Relaxed structures from a DFT study of one Mg atom on free-standing graphene with a six-atom hole (one ring) whose 6 rim atoms each carry one F

They can include metastable forms and reference structures, such as a clean host or a free molecule. Learned potentials proposed many of the starting structures, and made any amorphous part.

A slab (C66F6Mg, net moment 1.3 μB), relaxed in r2SCAN+rVV10:
73
Lattice="14.7285 0 0 -7.3642 12.7552 0 0 0 14" pbc="T T F"
F 1.478 0.857 5.658
F 13.247 0.855 5.662
F 7.361 11.045 5.657
C 2.544 1.472 6.209
C 12.179 1.471 6.205
C -0.002 7.091 6.205
C -1.23 7.795 6.205
C 1.225 7.795 6.202
C -1.226 9.21 6.206
C 1.222 9.21 6.202
C 7.361 9.814 6.207
C -0.002 9.921 6.203
C 2.447 9.918 6.25
C -1.23 4.973 6.297
C 1.228 4.973 6.297
C -2.464 5.672 6.331
C -0.002 5.675 6.255
C 2.458 5.672 6.328
C -2.459 7.084 6.271
C 2.455 7.085 6.265
C -3.686 7.79 6.333
C 3.68 7.788 6.325
C -3.675 9.204 6.299
C 3.671 9.204 6.291
C -2.453 9.918 6.256
C -2.445 11.333 6.298
C -0.002 11.341 6.268
C 2.442 11.333 6.291
C -1.226 12.05 6.331
C 1.219 12.051 6.326
C 3.693 0.719 6.424
C 11.03 0.718 6.414
C 2.469 2.843 6.42
C 12.257 2.842 6.418
C -1.235 3.559 6.431
C 1.231 3.561 6.434
C 6.135 9.193 6.416
C 8.587 9.196 6.423
C -4.902 9.908 6.436
C 4.895 9.907 6.428
C -3.669 12.044 6.436
C 3.664 12.043 6.425
C 6.14 0.707 6.487
C 8.585 0.708 6.483
C 4.917 1.425 6.532
C 7.36 1.416 6.542
C 9.804 1.424 6.526
C 3.69 3.551 6.531
C 11.032 3.55 6.529
C 3.681 4.966 6.487
C 11.043 4.965 6.487
C 4.905 5.67 6.543
C 9.817 5.671 6.544
C 4.903 7.082 6.485
C 9.82 7.083 6.489
C 6.133 7.782 6.528
C 8.588 7.783 6.532
C 4.913 2.839 6.567
C 7.361 2.836 6.607
C 9.81 2.838 6.565
C -0.002 2.973 6.643
C 6.138 3.547 6.607
C 8.584 3.546 6.606
C 6.135 4.96 6.607
C 8.588 4.96 6.608
C 7.361 5.664 6.607
C 7.361 7.079 6.567
C -4.792 11.269 6.646
C 4.788 11.268 6.637
F -0.001 1.739 7.32
F -5.863 11.888 7.315
F 5.855 11.884 7.318
Mg 14.724 0 8.343

A slab (C66F6Mg), relaxed in r2SCAN+rVV10:
73
Lattice="14.7285 0 0 -7.3642 12.7552 0 0 0 14" pbc="T T F"
F 1.494 0.865 6.103
F 13.23 0.861 6.105
F 7.359 11.029 6.102
C 2.58 1.49 6.795
C 12.145 1.49 6.794
C -0.001 5.678 6.829
C -2.456 7.086 6.846
C 0 7.091 6.782
C -1.229 7.794 6.779
C 1.227 7.794 6.787
C -1.225 9.211 6.781
C 1.223 9.209 6.79
C 7.363 9.775 6.791
C -2.448 9.916 6.827
C -0.001 9.922 6.788
C 2.446 9.916 6.842
C -1.232 4.979 6.869
C 1.231 4.977 6.877
C -2.46 5.674 6.908
C 2.459 5.673 6.919
C 2.455 7.086 6.857
C -3.683 7.79 6.906
C 3.68 7.788 6.923
C -3.67 9.199 6.867
C 3.668 9.2 6.886
C -2.437 11.333 6.875
C 0 11.338 6.861
C 2.436 11.332 6.886
C -1.224 12.049 6.92
C 1.22 12.048 6.926
Mg -0.001 0 6.997
C 3.702 0.712 6.994
C 11.024 0.712 6.996
C 2.468 2.852 6.993
C 12.259 2.851 6.987
C -1.237 3.562 7.001
C 1.234 3.564 7.008
C 6.128 9.192 6.993
C 8.598 9.193 6.986
C -4.898 9.904 7.001
C 4.894 9.904 7.016
C -3.662 12.044 7.007
C 3.66 12.044 7.016
C 6.142 0.707 7.088
C 8.585 0.707 7.091
C 4.926 1.424 7.128
C 9.799 1.423 7.129
C 3.693 3.555 7.127
C 11.031 3.557 7.119
C 3.681 4.967 7.089
C 11.044 4.966 7.075
C 9.817 5.67 7.137
C 4.903 7.083 7.089
C 9.822 7.082 7.073
C 6.131 7.779 7.125
C 8.594 7.776 7.117
C 7.362 1.417 7.152
C 4.915 2.839 7.172
C 7.362 2.834 7.22
C 9.81 2.84 7.169
C -0.002 2.98 7.202
C 6.139 3.546 7.22
C 8.587 3.545 7.217
C 6.134 4.961 7.219
C 8.591 4.962 7.212
C 4.907 5.67 7.152
C 7.362 5.665 7.215
C 7.363 7.078 7.165
C -4.784 11.264 7.2
C 4.782 11.266 7.214
F -0.002 1.727 7.892
F -5.871 11.891 7.89
F 5.871 11.892 7.898

A slab (C66F6Mg), relaxed in r2SCAN+rVV10:
73
Lattice="14.7285 0 0 -7.3642 12.7552 0 0 0 14" pbc="T T F"
F 7.366 12.086 5.338
F 1.527 0.87 6.987
F 13.199 0.871 6.973
Mg 7.363 11.914 7.102
C 2.563 1.459 7.641
C 12.163 1.459 7.625
C -1.228 4.95 7.801
C 1.226 4.95 7.81
C -0.001 5.654 7.785
C -2.461 7.066 7.83
C -0.001 7.072 7.769
C 2.458 7.066 7.842
C -1.228 7.776 7.775
C 1.225 7.776 7.781
C -1.224 9.189 7.78
C 1.222 9.189 7.784
C -2.454 9.897 7.83
C -0.001 9.898 7.772
C 2.451 9.897 7.834
C -2.443 11.31 7.841
C -0.001 11.32 7.819
C 2.441 11.311 7.84
C 3.698 0.698 7.888
C 11.028 0.698 7.874
C 2.47 2.823 7.88
C 12.255 2.824 7.863
C -1.229 3.537 7.882
C 1.226 3.536 7.892
C -2.462 5.653 7.856
C 2.459 5.652 7.87
C -3.686 7.769 7.908
C 3.683 7.769 7.919
C -3.679 9.19 7.892
C 3.676 9.19 7.899
C 7.363 9.907 7.878
C -3.664 12.019 7.934
C -1.221 12.029 7.867
C 1.219 12.029 7.864
C 3.662 12.019 7.926
C 6.142 0.685 8.004
C 8.584 0.685 7.998
C 4.917 1.404 8.027
C 9.809 1.404 8.014
C 3.691 3.527 8.028
C 11.034 3.527 8.01
C 3.682 4.947 8.012
C 11.044 4.947 7.996
C 4.907 7.064 8.049
C 9.819 7.064 8.039
C 6.168 9.187 8.032
C 8.558 9.187 8.03
C -4.908 9.887 8.026
C 4.905 9.887 8.027
C 7.363 1.394 8.056
C 4.913 2.817 8.066
C 7.363 2.816 8.114
C 9.812 2.818 8.051
C -0.002 2.915 8.086
C 6.141 3.526 8.117
C 8.585 3.526 8.108
C 6.138 4.939 8.13
C 8.588 4.939 8.123
C 7.363 5.645 8.136
C 4.906 5.651 8.08
C 9.82 5.651 8.067
C 7.363 7.062 8.121
C 6.139 7.772 8.101
C 8.587 7.772 8.097
C -4.802 11.265 8.165
C 4.8 11.266 8.159
F -0.006 1.678 8.625
F -5.882 11.964 8.662
F 5.881 11.968 8.651
